Relaxed point defects in La2SiTeO4 (Pbcm)

Each is one defect in a periodic cell, named by the atoms that it adds and removes. Nearby atoms may have rearranged, and its site needn't be the most stable one. Unless it was free, the lattice is the bulk crystal's, which may come from another functional.

One O vacancy (La16O31Si8Te8, charge +2), relaxed in r2SCAN:
63
Lattice="6.4319 -7.3735 0 -6.4319 -7.3735 0 0 0 -11.3857" pbc="T T T"
Si 0.669 -1.87 -11.378
La -2.586 -9.511 -11.299
La 2.439 -5.676 -11.31
La -4.095 -5.411 -11.285
O 4.707 -6.833 -10.976
O 1.666 -10.436 -10.912
O 1.58 -3.172 -10.948
O 0.018 -5.785 -10.321
O 0.198 -12.701 -10.097
O -0.379 -8.982 -10.149
O -0.343 -1.698 -10.082
Te -3.783 -7.814 -8.673
Te 2.563 -7.905 -8.563
La 5.68 -7.051 -8.557
Te -2.635 -11.575 -8.536
La 0.683 -10.721 -8.527
Te -2.584 -4.237 -8.528
La 0.665 -3.326 -8.501
La -0.658 -7.084 -8.443
O 0.289 -12.738 -7.005
O -0.274 -9.047 -6.981
O 0.274 -5.384 -6.956
O -0.23 -1.589 -7.001
O 1.717 -10.464 -6.122
O 4.709 -6.77 -6.122
O 1.704 -3.032 -6.128
O -1.739 -6.79 -5.939
La -2.474 -9.282 -5.796
La -3.947 -5.493 -5.761
Si -0.727 -12.913 -5.71
Si 0.749 -9.225 -5.69
La 3.954 -9.184 -5.709
La 2.504 -5.534 -5.701
Si 0.789 -1.74 -5.705
Si -0.726 -5.542 -5.647
O -1.703 -11.662 -5.315
O 1.741 -7.987 -5.29
O -4.615 -7.901 -5.302
O -1.667 -4.264 -5.264
O 0.298 -13.085 -4.427
O -0.279 -9.371 -4.414
O 0.312 -5.709 -4.379
O -0.246 -1.887 -4.428
La -0.582 -3.852 -2.977
La -0.723 -11.363 -2.882
Te 2.618 -10.682 -2.865
Te -3.76 -10.317 -2.913
La 0.833 -7.746 -2.881
La -5.714 -7.624 -2.782
Te 3.864 -6.858 -2.848
Te -2.179 -6.939 -1.948
O 0.533 -5.389 -1.428
O 0.265 -13.051 -1.265
O -0.27 -9.541 -1.314
O -0.323 -1.992 -1.313
O 1.642 -7.991 -0.473
O -1.827 -11.742 -0.424
O -4.789 -8.003 -0.385
Si -0.704 -5.459 -0.353
O -1.704 -4.201 -0.35
Si -0.801 -12.935 -0.01
Si 0.669 -9.229 -0.017
La 3.921 -9.234 -0.024

One O vacancy (La16O31Si8Te8, charge +1, atomic moments summing to 0.5 μB), loosely relaxed in r2SCAN:
63
Lattice="6.4319 -7.3735 0 -6.4319 -7.3735 0 0 0 -11.3857" pbc="T T T"
La 3.92 -9.212 -11.384
La 2.478 -5.593 -11.374
O 4.719 -6.801 -10.982
O 1.654 -3.135 -10.995
O 1.641 -10.441 -10.948
O 0.263 -12.731 -10.108
O -0.36 -8.952 -10.133
O 0.253 -5.44 -10.09
O -0.304 -1.693 -10.096
Te -3.766 -7.862 -8.656
Te -2.589 -4.266 -8.562
Te -2.588 -11.592 -8.55
La 0.702 -10.742 -8.539
Te 2.596 -7.922 -8.542
La 5.731 -7.067 -8.548
La 0.706 -3.361 -8.537
La -0.653 -7.073 -8.44
O 0.309 -12.741 -6.992
O -0.275 -9.06 -6.974
O 0.293 -5.358 -6.951
O -0.255 -1.65 -7
O 1.725 -10.466 -6.095
O 4.732 -6.775 -6.112
O 1.727 -3.068 -6.128
O -1.698 -6.782 -6.035
Si -0.715 -12.908 -5.706
La -2.483 -9.233 -5.718
Si 0.747 -9.226 -5.681
La 3.951 -9.184 -5.674
La -3.93 -5.514 -5.681
Si -0.724 -5.523 -5.658
La 2.509 -5.52 -5.668
Si 0.76 -1.817 -5.707
O -1.69 -11.658 -5.302
O -4.672 -7.955 -5.31
O 1.711 -7.969 -5.283
O -1.705 -4.278 -5.265
O 0.304 -13.076 -4.415
O -0.288 -9.385 -4.405
O 0.301 -5.683 -4.378
O -0.264 -1.981 -4.424
La -0.716 -11.38 -2.869
La 0.717 -7.687 -2.854
Te 3.852 -6.862 -2.851
La -0.696 -3.973 -2.858
Te 2.588 -3.152 -2.887
Te 2.578 -10.546 -2.835
La -5.708 -7.684 -2.835
Te -2.523 -6.85 -2.643
O 0.278 -13.06 -1.286
O -0.318 -9.405 -1.298
O 0.324 -5.63 -1.288
O -0.318 -2.013 -1.296
O -1.748 -11.687 -0.417
O -4.744 -7.999 -0.421
O 1.677 -7.966 -0.431
O -1.726 -4.261 -0.379
Si -0.758 -12.919 -0.007
La -2.552 -9.376 -0.008
Si 0.682 -9.192 -0.007
La -4.018 -5.463 -0.017
Si -0.729 -5.494 -0.025
Si 0.703 -1.859 -0.008

One Te vacancy (La16O32Si8Te7, charge +2), loosely relaxed in r2SCAN:
63
Lattice="6.4319 -7.3735 0 -6.4319 -7.3735 0 0 0 -11.3857" pbc="T T T"
Si -0.762 -12.946 -11.379
Si 0.756 -9.174 -11.313
O 4.685 -6.819 -10.959
O -1.756 -6.744 -10.958
O 1.737 -3.081 -10.994
O 1.684 -10.463 -10.938
O 0.268 -12.79 -10.088
O 0.268 -5.376 -10.098
O -0.273 -1.68 -10.113
O -0.247 -8.991 -10.01
La 0.553 -10.846 -8.547
Te -3.829 -7.904 -8.547
La 5.797 -7.14 -8.543
La -0.825 -7.013 -8.546
Te 3.678 -4.566 -8.545
Te -2.637 -3.871 -8.546
La 0.724 -3.407 -8.548
O -0.245 -8.99 -7.085
O 0.268 -12.789 -7.004
O 0.268 -5.374 -6.995
O -0.272 -1.681 -6.979
O 1.684 -10.465 -6.155
O 4.685 -6.819 -6.132
O -1.756 -6.744 -6.135
O 1.739 -3.083 -6.098
Si 0.757 -9.175 -5.781
Si -0.762 -12.946 -5.712
La -3.96 -5.495 -5.686
Si -0.745 -5.53 -5.702
Si 0.752 -1.845 -5.695
La -2.49 -9.152 -5.638
La 3.971 -9.22 -5.59
La 2.485 -5.443 -5.58
O 1.796 -7.94 -5.515
O -1.696 -11.664 -5.305
O -4.708 -7.97 -5.286
O -1.709 -4.282 -5.268
O -0.252 -9.3 -4.477
O 0.266 -13.096 -4.423
O 0.271 -5.732 -4.412
O -0.269 -2.021 -4.404
La -0.694 -11.399 -2.853
Te 2.562 -10.533 -2.854
La -5.702 -7.698 -2.854
La 0.681 -7.694 -2.855
Te -2.594 -6.861 -2.853
Te 3.841 -6.9 -2.854
La -0.712 -4.024 -2.853
Te 2.603 -3.19 -2.853
O 0.266 -13.095 -1.284
O 0.27 -5.731 -1.296
O -0.27 -2.018 -1.303
O -0.254 -9.301 -1.231
O -1.696 -11.665 -0.402
O -4.708 -7.967 -0.423
O -1.708 -4.28 -0.44
O 1.793 -7.938 -0.198
La -2.489 -9.152 -0.069
La 3.969 -9.217 -0.116
La 2.484 -5.44 -0.127
La -3.961 -5.492 -0.022
Si -0.746 -5.529 -0.005
Si 0.751 -1.843 -0.012

One Te vacancy (La16O32Si8Te7, charge +1, atomic moments summing to 0.3 μB), loosely relaxed in r2SCAN:
63
Lattice="6.4319 -7.3735 0 -6.4319 -7.3735 0 0 0 -11.3857" pbc="T T T"
Si -0.753 -12.921 -11.382
Si 0.752 -9.179 -11.327
O -1.726 -6.771 -10.979
O 4.684 -6.785 -10.967
O 1.719 -3.085 -10.993
O 1.704 -10.446 -10.928
O 0.271 -12.765 -10.095
O 0.29 -5.386 -10.106
O -0.282 -1.682 -10.106
O -0.254 -9.007 -10.027
La 0.628 -10.818 -8.546
Te -3.844 -7.903 -8.547
La 5.698 -7.118 -8.548
La -0.778 -7.038 -8.548
Te 3.733 -4.419 -8.547
Te -2.598 -4.089 -8.548
La 0.718 -3.391 -8.546
O -0.254 -9.009 -7.063
O 0.27 -12.765 -6.998
O 0.29 -5.386 -6.987
O -0.282 -1.682 -6.987
O 1.704 -10.448 -6.162
O -1.727 -6.772 -6.114
O 4.683 -6.787 -6.125
O 1.72 -3.086 -6.098
Si 0.751 -9.182 -5.763
Si -0.753 -12.922 -5.711
La -2.492 -9.181 -5.677
La 3.952 -9.218 -5.695
La -3.951 -5.52 -5.703
Si -0.735 -5.538 -5.7
Si 0.737 -1.844 -5.697
La 2.489 -5.465 -5.61
O 1.762 -7.938 -5.447
O -1.698 -11.651 -5.298
O -4.716 -7.972 -5.29
O -1.708 -4.29 -5.288
O -0.261 -9.328 -4.464
O 0.271 -13.086 -4.421
O 0.276 -5.717 -4.404
O -0.287 -2.012 -4.412
La -0.693 -11.387 -2.854
Te 2.564 -10.52 -2.853
La -5.726 -7.694 -2.854
La 0.702 -7.691 -2.855
Te -2.594 -6.857 -2.853
Te 3.827 -6.868 -2.852
La -0.734 -4.005 -2.854
Te 2.593 -3.173 -2.853
O 0.27 -13.085 -1.287
O 0.277 -5.716 -1.304
O -0.288 -2.011 -1.295
O -0.26 -9.325 -1.241
O -1.697 -11.65 -0.411
O -4.718 -7.97 -0.419
O -1.706 -4.289 -0.422
O 1.763 -7.936 -0.256
La 2.488 -5.461 -0.1
La -2.49 -9.179 -0.032
La 3.953 -9.215 -0.014
La -3.952 -5.517 -0.007
Si -0.735 -5.537 -0.008
Si 0.737 -1.843 -0.01

One La vacancy (La15O32Si8Te8, charge -3), relaxed in r2SCAN:
63
Lattice="6.4319 -7.3735 0 -6.4319 -7.3735 0 0 0 -11.3857" pbc="T T T"
Si 0.67 -9.15 -11.365
La 2.536 -5.53 -11.384
La 3.848 -9.473 -11.303
O -1.535 -6.845 -10.974
O 4.715 -6.781 -10.986
O 1.665 -3.132 -10.983
O 1.65 -10.358 -10.92
O -0.349 -9.043 -10.07
O 0.33 -5.358 -10.087
O -0.319 -1.718 -10.103
O 0.162 -12.699 -10.028
La 0.749 -10.804 -8.661
La -0.707 -7.062 -8.585
La 5.714 -7.045 -8.607
Te -2.634 -11.624 -8.499
Te -3.827 -7.942 -8.497
Te 2.597 -7.899 -8.532
Te -2.522 -4.168 -8.493
La 0.721 -3.37 -8.539
O 0.305 -12.753 -6.985
O -0.286 -9.088 -7.001
O 0.321 -5.353 -6.977
O -0.266 -1.661 -6.966
O 1.728 -10.487 -6.103
O -1.676 -6.767 -6.131
O 4.741 -6.779 -6.093
O 1.708 -3.079 -6.057
Si -0.715 -12.903 -5.696
La -2.473 -9.206 -5.676
Si 0.742 -9.244 -5.723
La 3.957 -9.229 -5.714
La -3.926 -5.531 -5.699
Si -0.704 -5.529 -5.696
La 2.512 -5.531 -5.701
Si 0.741 -1.819 -5.666
O -1.696 -11.657 -5.298
O 1.704 -7.979 -5.333
O -4.709 -7.945 -5.285
O -1.681 -4.294 -5.263
O 0.306 -13.051 -4.407
O -0.265 -9.404 -4.424
O 0.321 -5.7 -4.415
O -0.287 -1.978 -4.389
Te 2.611 -10.483 -2.888
La 0.718 -7.689 -2.851
Te -2.528 -6.899 -2.902
Te 3.802 -6.816 -2.894
Te 2.592 -3.155 -2.86
La -0.712 -11.39 -2.784
La -0.713 -4.001 -2.806
La -5.682 -7.627 -2.729
O 0.16 -13.108 -1.363
O -0.319 -9.344 -1.288
O 0.331 -5.696 -1.306
O -0.35 -2.019 -1.32
O -4.784 -8.074 -0.472
O -1.719 -11.654 -0.404
O 1.659 -7.923 -0.409
O -1.54 -4.216 -0.417
La -2.583 -8.959 -0.089
Si -0.718 -12.903 -0.002
Si -0.701 -5.529 -0.003
Si 0.67 -1.91 -0.027

One Si vacancy (La16O32Si7Te8, charge -4), relaxed in r2SCAN:
63
Lattice="6.4319 -7.3735 0 -6.4319 -7.3735 0 0 0 -11.3857" pbc="T T T"
La -3.647 -5.526 -11.382
Si 0.717 -1.813 -11.356
La -2.519 -9.176 -11.346
O 1.695 -10.472 -11.001
O 4.774 -6.783 -10.97
O 1.682 -3.068 -10.979
O -1.993 -7.036 -10.827
O 0.301 -12.725 -10.08
O -0.277 -9.099 -10.11
O -0.3 -1.674 -10.072
O 0.654 -5.386 -9.764
La -0.699 -6.937 -8.861
La 0.728 -10.739 -8.569
La 5.719 -7.064 -8.573
La 0.72 -3.439 -8.564
Te -2.556 -11.568 -8.502
Te 2.66 -7.966 -8.506
Te -2.585 -4.227 -8.539
Te -3.921 -7.918 -8.418
O 0.287 -12.728 -6.976
O -0.283 -9.034 -7.033
O 0.263 -5.354 -6.962
O -0.318 -1.703 -6.921
O 1.694 -10.447 -6.141
O -1.76 -6.773 -6.06
O 4.724 -6.773 -6.108
O 1.706 -3.112 -6.06
La -2.47 -9.203 -5.757
Si -0.737 -12.904 -5.694
Si 0.72 -9.192 -5.735
La -3.935 -5.529 -5.696
Si -0.766 -5.529 -5.695
La 2.444 -5.532 -5.705
Si 0.722 -1.872 -5.651
La 3.959 -9.236 -5.635
O -1.714 -11.668 -5.279
O 1.699 -7.948 -5.328
O -1.763 -4.287 -5.328
O -4.742 -7.986 -5.246
O -0.32 -9.365 -4.467
O 0.288 -13.077 -4.412
O 0.265 -5.7 -4.428
O -0.282 -2.035 -4.355
Te 2.509 -10.506 -2.972
Te 3.878 -6.879 -2.884
Te -2.591 -6.849 -2.851
Te 2.654 -3.088 -2.878
La -0.707 -11.372 -2.815
La -5.704 -7.693 -2.816
La 0.71 -7.62 -2.824
La -0.698 -4.122 -2.53
O 0.657 -5.669 -1.624
O 0.301 -13.081 -1.308
O -0.304 -9.389 -1.311
O -0.276 -1.963 -1.274
O -1.998 -4.019 -0.56
O -1.663 -11.656 -0.418
O -4.74 -7.957 -0.384
O 1.673 -7.986 -0.404
Si -0.699 -12.904 -0.001
La 3.911 -9.257 -0.041
Si 0.715 -9.247 -0.029
La 2.27 -5.529 0.001

One interstitial O atom (La16O33Si8Te8, charge -2), loosely relaxed in r2SCAN:
65
Lattice="6.4319 -7.3735 0 -6.4319 -7.3735 0 0 0 -11.3857" pbc="T T T"
Si -0.693 -13.092 -11.368
La -2.506 -9.372 -11.352
La 3.94 -9.291 -11.333
La -4.025 -5.774 -11.286
Si 0.714 -1.489 -11.259
O 1.739 -10.435 -10.979
O -1.695 -6.791 -10.992
O 4.505 -6.766 -10.957
O -5.978 -7.222 -10.763
O 1.653 -2.85 -10.836
O 0.103 -12.424 -10.059
O -0.279 -9.045 -10.093
O 0.291 -5.365 -10.126
O -0.486 -1.88 -10
La 0.696 -10.74 -8.553
La -0.701 -7.059 -8.551
La 5.752 -7.074 -8.628
La 0.673 -3.363 -8.598
Te -2.637 -11.609 -8.538
Te -3.793 -7.931 -8.482
Te 2.581 -7.916 -8.493
Te -2.635 -4.28 -8.54
O 0.296 -12.752 -6.989
O -0.313 -9.053 -6.964
O 0.296 -5.363 -6.99
O -0.296 -1.671 -6.967
O 1.704 -10.454 -6.079
O -1.691 -6.759 -6.106
O 4.713 -6.774 -6.084
O 1.714 -3.09 -6.082
Si -0.726 -12.91 -5.706
La -2.489 -9.212 -5.672
Si 0.716 -9.219 -5.683
La 3.94 -9.172 -5.671
La -3.935 -5.5 -5.701
Si -0.723 -5.506 -5.698
La 2.496 -5.504 -5.696
Si 0.732 -1.848 -5.697
O -1.694 -11.651 -5.314
O -4.713 -7.98 -5.292
O 1.67 -7.956 -5.281
O -1.695 -4.25 -5.319
O 0.298 -13.07 -4.419
O -0.3 -9.39 -4.393
O 0.297 -5.655 -4.408
O -0.275 -2.015 -4.396
Te 2.599 -10.514 -2.875
Te 3.832 -6.89 -2.898
Te -2.542 -6.777 -2.932
Te 2.577 -3.239 -2.865
La -0.714 -11.435 -2.8
La -5.641 -7.717 -2.848
La 0.7 -7.692 -2.845
La -0.705 -3.96 -2.814
O 0.305 -13.085 -1.343
O -0.287 -9.422 -1.284
O 0.279 -5.695 -1.316
O -0.273 -1.816 -1.21
O -4.351 -8.142 -0.728
O -1.714 -11.814 -0.501
O 1.669 -7.949 -0.421
O -1.701 -4.289 -0.439
Si 0.735 -9.221 -0.001
Si -0.741 -5.535 -0.022
La 2.51 -5.541 -0.035

One interstitial O atom (La16O33Si8Te8, charge -1, atomic moments summing to 0.6 μB), loosely relaxed in r2SCAN:
65
Lattice="6.4319 -7.3735 0 -6.4319 -7.3735 0 0 0 -11.3857" pbc="T T T"
Si -0.677 -13.111 -11.378
La -2.513 -9.423 -11.328
La 3.955 -9.321 -11.25
Si 0.73 -1.492 -11.269
La -4.012 -5.798 -11.248
O 1.729 -10.436 -11.008
O -1.695 -6.782 -10.986
O 4.521 -6.785 -10.951
O -5.963 -7.219 -10.787
O 1.659 -2.855 -10.83
O 0.105 -12.429 -10.064
O -0.293 -9.059 -10.099
O 0.289 -5.361 -10.115
O -0.457 -1.868 -9.989
La 0.682 -10.742 -8.561
La -0.692 -7.06 -8.551
La 5.762 -7.074 -8.635
La 0.686 -3.368 -8.596
Te -2.622 -11.601 -8.53
Te -3.796 -7.907 -8.483
Te 2.567 -7.888 -8.501
Te -2.63 -4.241 -8.543
O 0.285 -12.767 -6.985
O -0.316 -9.079 -6.96
O 0.279 -5.373 -6.987
O -0.267 -1.674 -6.974
O -1.7 -6.772 -6.088
O 4.712 -6.8 -6.076
O 1.718 -3.115 -6.082
O 1.7 -10.472 -6.044
La 3.96 -9.239 -5.786
La -3.941 -5.581 -5.796
Si -0.732 -12.933 -5.695
La -2.49 -9.295 -5.722
Si 0.713 -9.226 -5.672
La 2.47 -5.571 -5.725
Si -0.746 -5.501 -5.696
Si 0.75 -1.862 -5.695
O -1.721 -4.24 -5.35
O -1.707 -11.684 -5.292
O -4.674 -8.009 -5.287
O 1.645 -7.945 -5.295
O 0.295 -13.085 -4.406
O -0.312 -9.393 -4.38
O 0.27 -5.641 -4.401
O -0.259 -2.005 -4.399
Te 2.758 -10.175 -2.858
Te 3.75 -6.995 -2.881
Te -2.641 -6.546 -2.905
Te 2.627 -3.304 -2.857
La -0.683 -11.41 -2.794
La -5.606 -7.713 -2.848
La 0.567 -7.62 -2.844
La -0.65 -3.897 -2.791
O 0.315 -13.082 -1.365
O -0.301 -9.421 -1.3
O 0.267 -5.673 -1.309
O -0.259 -1.815 -1.215
O -4.327 -8.161 -0.737
O -1.712 -11.848 -0.521
O 1.631 -7.925 -0.41
O -1.699 -4.261 -0.415
Si 0.723 -9.216 -0.011
La 2.5 -5.592 -0.007
Si -0.748 -5.517 -0.01

One interstitial Te atom (La16O32Si8Te9, charge -2), loosely relaxed in r2SCAN:
65
Lattice="6.4319 -7.3735 0 -6.4319 -7.3735 0 0 0 -11.3857" pbc="T T T"
La 2.423 -5.559 -11.316
O 1.733 -3.167 -11.073
O 1.734 -10.44 -11.006
O -1.777 -6.807 -11.042
O 4.673 -6.831 -11.044
O 0.221 -12.716 -10.217
O -0.315 -9.071 -10.167
O -0.117 -1.578 -10.172
O 0.125 -5.311 -10.099
Te -2.436 -11.841 -8.537
La 0.763 -10.691 -8.541
Te -3.537 -8.705 -8.548
Te 2.278 -7.458 -8.548
La -0.813 -7.11 -8.542
La 5.869 -7.148 -8.54
Te -3.665 -5.638 -8.542
La 0.753 -3.47 -8.541
Te -2.311 -2.832 -8.543
O 0.126 -5.313 -6.984
O 0.221 -12.717 -6.864
O -0.313 -9.07 -6.92
O -0.117 -1.583 -6.912
O 1.733 -10.442 -6.075
O -1.775 -6.811 -6.041
O 4.674 -6.835 -6.037
O 1.735 -3.169 -6.011
La 2.426 -5.563 -5.768
Si 0.73 -9.229 -5.667
La 3.97 -9.135 -5.651
Si -0.829 -5.537 -5.681
Si -0.814 -12.942 -5.645
La -2.467 -9.232 -5.604
Si 0.811 -1.88 -5.633
La -4.034 -5.45 -5.503
O -1.795 -4.285 -5.275
O -1.786 -11.704 -5.214
O -4.654 -8.007 -5.21
O 1.664 -7.962 -5.24
O -0.273 -9.431 -4.366
O 0.224 -5.691 -4.411
O -0.26 -2.047 -4.376
O 0.196 -13.128 -4.335
La 0.701 -7.689 -2.851
La -0.793 -11.416 -2.85
Te 2.554 -10.555 -2.843
La -5.726 -7.733 -2.849
Te -2.577 -6.887 -2.849
Te 3.787 -6.884 -2.845
La -0.735 -4.017 -2.849
Te 2.553 -3.191 -2.85
O 0.198 -13.126 -1.36
O -0.272 -9.431 -1.334
O 0.223 -5.689 -1.286
O -0.262 -2.045 -1.321
O -1.784 -11.701 -0.483
O -4.656 -8.004 -0.492
O 1.663 -7.96 -0.46
O -1.795 -4.281 -0.423
La -4.033 -5.443 -0.189
Si -0.813 -12.94 -0.052
La -2.467 -9.226 -0.101
Si 0.81 -1.878 -0.065
Si 0.73 -9.228 -0.032
La 3.969 -9.131 -0.044
Si -0.83 -5.534 -0.017

One interstitial Te atom (La16O32Si8Te9, charge -1, atomic moments summing to 0.6 μB), loosely relaxed in r2SCAN:
65
Lattice="6.4319 -7.3735 0 -6.4319 -7.3735 0 0 0 -11.3857" pbc="T T T"
La 2.423 -5.531 -11.339
O -1.754 -6.837 -11.054
O 1.729 -10.473 -11.009
O 4.664 -6.817 -11.031
O 1.716 -3.148 -11.049
O 0.226 -12.754 -10.168
O -0.293 -9.094 -10.139
O 0.132 -5.32 -10.096
O -0.145 -1.574 -10.138
Te -2.505 -11.7 -8.54
La 0.736 -10.764 -8.542
Te -3.609 -8.553 -8.543
Te 2.355 -7.426 -8.546
La -0.721 -7.15 -8.542
La 5.702 -7.136 -8.541
Te -3.455 -5.582 -8.539
La 0.71 -3.454 -8.541
Te -2.372 -2.838 -8.542
O 0.134 -5.321 -6.987
O 0.225 -12.753 -6.915
O -0.291 -9.094 -6.946
O -0.146 -1.578 -6.943
O 1.73 -10.475 -6.073
O 4.664 -6.819 -6.053
O -1.75 -6.842 -6.029
O 1.719 -3.149 -6.034
Si -0.801 -12.939 -5.667
Si 0.735 -9.247 -5.675
Si -0.821 -5.552 -5.68
La 2.425 -5.534 -5.747
Si 0.79 -1.864 -5.656
La -2.468 -9.229 -5.607
La 3.961 -9.138 -5.622
La -4.022 -5.468 -5.484
O 1.676 -7.982 -5.253
O -1.794 -4.303 -5.276
O -1.769 -11.696 -5.238
O -4.669 -7.999 -5.22
O 0.206 -13.118 -4.356
O -0.275 -9.432 -4.376
O 0.235 -5.698 -4.41
O -0.273 -2.039 -4.392
La -0.792 -11.417 -2.849
Te 2.555 -10.567 -2.848
La -5.737 -7.739 -2.849
La 0.697 -7.695 -2.85
Te -2.579 -6.899 -2.848
Te 3.794 -6.886 -2.85
La -0.718 -4.028 -2.848
Te 2.555 -3.195 -2.849
O 0.208 -13.118 -1.341
O -0.276 -9.431 -1.323
O 0.234 -5.696 -1.286
O -0.275 -2.037 -1.304
O -1.766 -11.694 -0.461
O -4.671 -7.997 -0.48
O 1.674 -7.98 -0.447
O -1.795 -4.301 -0.423
La -4.022 -5.465 -0.211
La -2.468 -9.224 -0.094
La 3.96 -9.136 -0.074
Si -0.801 -12.938 -0.031
Si 0.734 -9.246 -0.024
Si -0.822 -5.55 -0.017
Si 0.789 -1.862 -0.041

One interstitial La atom (La17O32Si8Te8, charge +3), loosely relaxed in r2SCAN:
65
Lattice="6.4319 -7.3735 0 -6.4319 -7.3735 0 0 0 -11.3857" pbc="T T T"
Si -0.752 -12.923 -11.362
O -4.608 -7.781 -11.384
Si 0.812 -1.698 -11.266
O 1.704 -10.483 -11.094
O -1.739 -6.693 -11.067
O 4.629 -6.765 -11.028
O 1.703 -3.028 -11.004
O -0.258 -9.007 -10.206
O 0.272 -5.331 -10.118
O 0.25 -12.871 -10.035
O -0.158 -1.496 -9.943
La 0.304 -10.783 -8.547
Te -2.873 -9.092 -8.543
Te 2.454 -8.477 -8.541
La 5.04 -7.197 -8.543
La -0.546 -7.067 -8.541
La -4.83 -6.971 -8.523
Te 3.385 -4.789 -8.54
Te -2.868 -4.612 -8.539
La 0.59 -3.437 -8.542
O -0.165 -1.499 -7.142
O 0.248 -12.861 -7.045
O 0.273 -5.33 -6.964
O -0.256 -9.01 -6.88
O 4.631 -6.763 -6.054
O 1.704 -3.025 -6.081
O 1.712 -10.48 -5.984
O -1.738 -6.691 -6.015
Si 0.814 -1.692 -5.823
Si -0.75 -12.923 -5.717
O -4.604 -7.773 -5.741
Si -0.735 -5.46 -5.672
Si 0.776 -9.2 -5.628
La 3.945 -9.062 -5.507
La -2.397 -9.019 -5.477
La 2.47 -5.345 -5.541
O -1.654 -11.608 -5.362
La -3.897 -5.277 -5.416
O -1.642 -4.148 -5.279
O 1.744 -7.937 -5.242
O -0.176 -1.763 -4.501
O 0.27 -13.078 -4.419
O 0.276 -5.619 -4.367
O -0.231 -9.347 -4.318
La -0.697 -11.349 -2.85
Te -2.602 -6.828 -2.851
Te 2.591 -3.091 -2.851
Te 2.634 -10.496 -2.848
La -5.764 -7.603 -2.841
La 0.744 -7.626 -2.85
Te 3.868 -6.815 -2.849
La -0.621 -3.92 -2.848
O -0.232 -9.349 -1.383
O 0.267 -13.073 -1.276
O 0.274 -5.62 -1.329
O -0.185 -1.777 -1.198
O 1.743 -7.94 -0.458
O -1.646 -4.151 -0.415
O -1.655 -11.607 -0.327
La -3.9 -5.284 -0.276
La 3.942 -9.067 -0.191
La -2.398 -9.017 -0.229
La 2.468 -5.347 -0.154
Si 0.774 -9.202 -0.071
Si -0.737 -5.461 -0.024

One interstitial La atom (La17O32Si8Te8, charge +4, atomic moments summing to 0.6 μB), loosely relaxed in r2SCAN:
65
Lattice="6.4319 -7.3735 0 -6.4319 -7.3735 0 0 0 -11.3857" pbc="T T T"
Si -0.748 -12.897 -11.331
O -4.586 -7.784 -11.195
Si 0.813 -1.699 -11.221
O 1.719 -10.449 -11.021
O -1.799 -6.697 -11.044
O 4.647 -6.749 -11.005
O 1.688 -3.049 -11.011
O -0.237 -8.971 -10.178
O 0.233 -5.365 -10.119
O 0.247 -12.843 -9.99
O -0.204 -1.546 -9.928
La 0.502 -10.748 -8.541
Te -2.836 -9.425 -8.549
Te 2.502 -8.238 -8.541
La -4.616 -7.073 -8.516
La -0.586 -7.106 -8.541
La 5.216 -7.147 -8.547
Te 3.197 -4.907 -8.539
Te -2.836 -4.554 -8.539
La 0.463 -3.482 -8.544
O -0.206 -1.545 -7.162
O 0.252 -12.843 -7.091
O 0.235 -5.361 -6.964
O -0.235 -8.97 -6.903
O 1.723 -10.446 -6.057
O 4.647 -6.748 -6.081
O 1.691 -3.042 -6.072
O -1.796 -6.693 -6.036
O -4.575 -7.774 -5.944
Si 0.819 -1.689 -5.873
Si -0.743 -12.901 -5.75
Si -0.766 -5.481 -5.672
Si 0.787 -9.179 -5.644
La -2.388 -9.032 -5.463
La 3.966 -9.023 -5.526
La 2.446 -5.339 -5.492
O -1.661 -11.594 -5.396
La -3.909 -5.245 -5.403
O -1.651 -4.154 -5.269
O 1.758 -7.929 -5.229
O 0.277 -13.064 -4.451
O -0.145 -1.698 -4.535
O 0.238 -5.65 -4.364
O -0.222 -9.355 -4.338
La -0.687 -11.353 -2.851
Te 2.628 -10.478 -2.85
Te -2.645 -6.845 -2.851
Te 2.567 -3.089 -2.85
La -5.811 -7.589 -2.836
La 0.741 -7.638 -2.848
Te 3.876 -6.803 -2.848
La -0.648 -3.94 -2.846
O -0.224 -9.358 -1.359
O 0.234 -5.651 -1.332
O 0.271 -13.054 -1.245
O -0.161 -1.726 -1.169
O 1.755 -7.933 -0.469
O -1.659 -4.161 -0.424
O -1.669 -11.592 -0.296
La -3.916 -5.26 -0.28
La -2.394 -9.033 -0.236
La 3.961 -9.031 -0.172
La 2.443 -5.344 -0.205
Si 0.784 -9.182 -0.053
Si -0.77 -5.485 -0.023
